Relaxed structures: Fm-3m MgSe(100) on F-43m AlAs(110)

6 cells of MgSe(100) on 4 of AlAs(110), with [011] along [1-10]; the film is strained by +4.0% and −2.0% in the plane and −0.4% along its normal. The learned potential PET-MAD placed the film on the substrate, for up to three pairs of terminations. DFT then relaxed up to 6 Å on each side of the interface, with the rest of the substrate held and the rest of the film rigid, and the same atoms of each slab alone.

The interface (36 Al, 36 As, 42 Mg and 42 Se atoms), relaxed in r2SCAN+rVV10:
156
Lattice="8.0146 0 0 0 11.3344 0 0 0 50.4" pbc="T T F"
As 2 4.08 7.62
As 6.007 4.08 7.62
As 2 9.747 7.62
As 6.007 9.747 7.62
Al 4.004 5.238 8.299
Al 8.011 5.238 8.299
Al 4.004 10.906 8.299
Al 8.011 10.906 8.299
Al 2.004 2.849 9.742
Al 6.012 2.849 9.742
Al 2.004 8.516 9.742
Al 6.012 8.516 9.742
As -0.001 1.425 9.855
As 4.007 1.425 9.855
As -0.001 7.093 9.855
As 4.007 7.093 9.855
As 2.005 4.222 11.818
As 6.012 4.222 11.818
As 2.005 9.889 11.818
As 6.012 9.889 11.818
Al 0.002 5.653 11.858
Al 4.009 5.653 11.858
Al 0.002 11.32 11.858
Al 4.009 11.32 11.858
As 0 1.417 13.841
As 4.007 1.417 13.841
Al 2.004 2.834 13.841
Al 6.011 2.834 13.841
As 0 7.084 13.841
As 4.007 7.084 13.841
Al 2.004 8.501 13.841
Al 6.011 8.501 13.841
Al 0 0 15.844
Al 4.007 0 15.844
As 2.004 4.25 15.844
As 6.011 4.25 15.844
Al 0 5.667 15.844
Al 4.007 5.667 15.844
As 2.004 9.918 15.844
As 6.011 9.918 15.844
As 0 1.417 17.848
As 4.007 1.417 17.848
Al 2.004 2.834 17.848
Al 6.011 2.834 17.848
As 0 7.084 17.848
As 4.007 7.084 17.848
Al 2.004 8.501 17.848
Al 6.011 8.501 17.848
As 2.002 4.345 19.78
As 6.01 4.345 19.78
Al 4.006 11.26 19.814
Al 8.013 11.26 19.814
Al 4.006 5.747 19.911
Al 8.013 5.747 19.911
As 2.002 9.842 19.884
As 6.01 9.842 19.884
Al 2.001 2.813 21.647
Al 6.008 2.813 21.647
As 4.005 1.46 21.693
As 8.012 1.46 21.693
As 4.005 7.087 22.045
As 8.012 7.087 22.045
Al 2.001 8.535 21.996
Al 6.008 8.535 21.996
Al 4.004 0.115 23.701
Al 8.011 0.115 23.701
As 2.001 3.968 23.734
As 6.008 3.968 23.734
Al 4.004 5.286 23.762
Al 8.012 5.286 23.762
As 2 10.102 23.852
As 6.008 10.102 23.852
Se 4.004 1.228 26.059
Se 8.011 1.228 26.059
Mg 1.999 3.099 26.202
Mg 6.007 3.099 26.201
Se 4.005 5.267 26.362
Se 8.012 5.267 26.362
Mg 2 10.541 26.444
Mg 6.007 10.541 26.444
Mg 2 7.05 26.711
Mg 6.008 7.05 26.711
Se 4.004 8.774 26.664
Se 8.011 8.774 26.664
Se 2.001 3.152 28.986
Se 6.008 3.152 28.986
Mg 4.004 1.266 29.14
Mg 8.011 1.266 29.14
Mg 4.004 5.064 29.164
Mg 8.011 5.064 29.164
Mg 4.004 8.835 29.225
Mg 8.011 8.835 29.225
Se 2 10.787 29.165
Se 6.008 10.787 29.165
Se 2 6.894 29.305
Se 6.008 6.894 29.305
Se 4.005 1.275 31.896
Se 8.012 1.275 31.896
Mg 2.001 3.164 31.896
Mg 6.008 3.164 31.896
Se 4.005 5.053 31.896
Se 8.012 5.053 31.896
Mg 2.001 6.942 31.896
Mg 6.008 6.942 31.896
Se 4.005 8.831 31.896
Se 8.012 8.831 31.896
Mg 2.001 10.72 31.896
Mg 6.008 10.72 31.896
Mg 4.005 1.275 34.61
Mg 8.012 1.275 34.61
Se 2.001 3.164 34.61
Se 6.008 3.164 34.61
Mg 4.005 5.053 34.61
Mg 8.012 5.053 34.61
Se 2.001 6.942 34.61
Se 6.008 6.942 34.61
Mg 4.005 8.831 34.61
Mg 8.012 8.831 34.61
Se 2.001 10.72 34.61
Se 6.008 10.72 34.61
Se 4.005 1.275 37.324
Se 8.012 1.275 37.324
Mg 2.001 3.164 37.324
Mg 6.008 3.164 37.324
Se 4.005 5.053 37.324
Se 8.012 5.053 37.324
Mg 2.001 6.942 37.324
Mg 6.008 6.942 37.324
Se 4.005 8.831 37.324
Se 8.012 8.831 37.324
Mg 2.001 10.72 37.324
Mg 6.008 10.72 37.324
Se 1.999 3.16 39.996
Se 6.006 3.16 39.996
Se 1.999 6.939 39.996
Se 6.006 6.939 39.996
Se 1.999 10.717 39.996
Se 6.006 10.717 39.996
Mg -0.001 1.276 40.098
Mg 4.007 1.276 40.098
Mg -0.001 5.054 40.098
Mg 4.007 5.054 40.098
Mg -0.001 8.832 40.098
Mg 4.007 8.832 40.098
Mg 2.009 3.162 42.613
Mg 6.016 3.162 42.613
Mg 2.009 6.94 42.613
Mg 6.016 6.94 42.613
Mg 2.009 10.718 42.613
Mg 6.016 10.718 42.613
Se 0.005 1.269 42.819
Se 4.012 1.269 42.819
Se 0.005 5.047 42.819
Se 4.012 5.047 42.819
Se 0.005 8.825 42.819
Se 4.012 8.825 42.819

The strained slab of Fm-3m MgSe(100) alone (42 Mg and 42 Se atoms), relaxed in r2SCAN+rVV10:
84
Lattice="8.0146 0 0 0 11.3344 0 0 0 30.24" pbc="T T F"
Se 4.002 1.289 6.889
Se 8.009 1.289 6.889
Se 4.002 5.067 6.889
Se 8.009 5.067 6.889
Se 4.002 8.845 6.889
Se 8.009 8.845 6.889
Mg 1.998 3.178 7.118
Mg 6.005 3.178 7.118
Mg 1.998 6.957 7.118
Mg 6.005 6.957 7.118
Mg 1.998 10.735 7.118
Mg 6.005 10.735 7.118
Mg 4.003 1.29 9.631
Mg 8.01 1.29 9.631
Mg 4.003 5.068 9.631
Mg 8.01 5.068 9.631
Mg 4.003 8.846 9.631
Mg 8.01 8.846 9.631
Se 1.999 3.179 9.722
Se 6.006 3.179 9.722
Se 1.999 6.957 9.722
Se 6.006 6.957 9.722
Se 1.999 10.735 9.722
Se 6.006 10.735 9.722
Se 4.004 1.291 12.406
Se 8.011 1.291 12.406
Mg 2 3.18 12.406
Mg 6.008 3.18 12.406
Se 4.004 5.069 12.406
Se 8.011 5.069 12.406
Mg 2 6.958 12.406
Mg 6.008 6.958 12.406
Se 4.004 8.847 12.406
Se 8.011 8.847 12.406
Mg 2 10.736 12.406
Mg 6.008 10.736 12.406
Mg 4.004 1.291 15.12
Mg 8.011 1.291 15.12
Se 2 3.18 15.12
Se 6.008 3.18 15.12
Mg 4.004 5.069 15.12
Mg 8.011 5.069 15.12
Se 2 6.958 15.12
Se 6.008 6.958 15.12
Mg 4.004 8.847 15.12
Mg 8.011 8.847 15.12
Se 2 10.736 15.12
Se 6.008 10.736 15.12
Se 4.004 1.291 17.834
Se 8.011 1.291 17.834
Mg 2 3.18 17.834
Mg 6.008 3.18 17.834
Se 4.004 5.069 17.834
Se 8.011 5.069 17.834
Mg 2 6.958 17.834
Mg 6.008 6.958 17.834
Se 4.004 8.847 17.834
Se 8.011 8.847 17.834
Mg 2 10.736 17.834
Mg 6.008 10.736 17.834
Se 1.999 3.177 20.506
Se 6.006 3.177 20.506
Se 1.999 6.955 20.506
Se 6.006 6.955 20.506
Se 1.999 10.733 20.506
Se 6.006 10.733 20.506
Mg 4.006 1.292 20.608
Mg 8.014 1.292 20.608
Mg 4.006 5.07 20.608
Mg 8.014 5.07 20.608
Mg 4.006 8.848 20.608
Mg 8.014 8.848 20.608
Mg 2.008 3.178 23.123
Mg 6.015 3.178 23.123
Mg 2.008 6.956 23.123
Mg 6.015 6.956 23.123
Mg 2.008 10.734 23.123
Mg 6.015 10.734 23.123
Se 0.004 1.285 23.33
Se 4.012 1.285 23.33
Se 0.004 5.063 23.33
Se 4.012 5.063 23.33
Se 0.004 8.841 23.33
Se 4.012 8.841 23.33
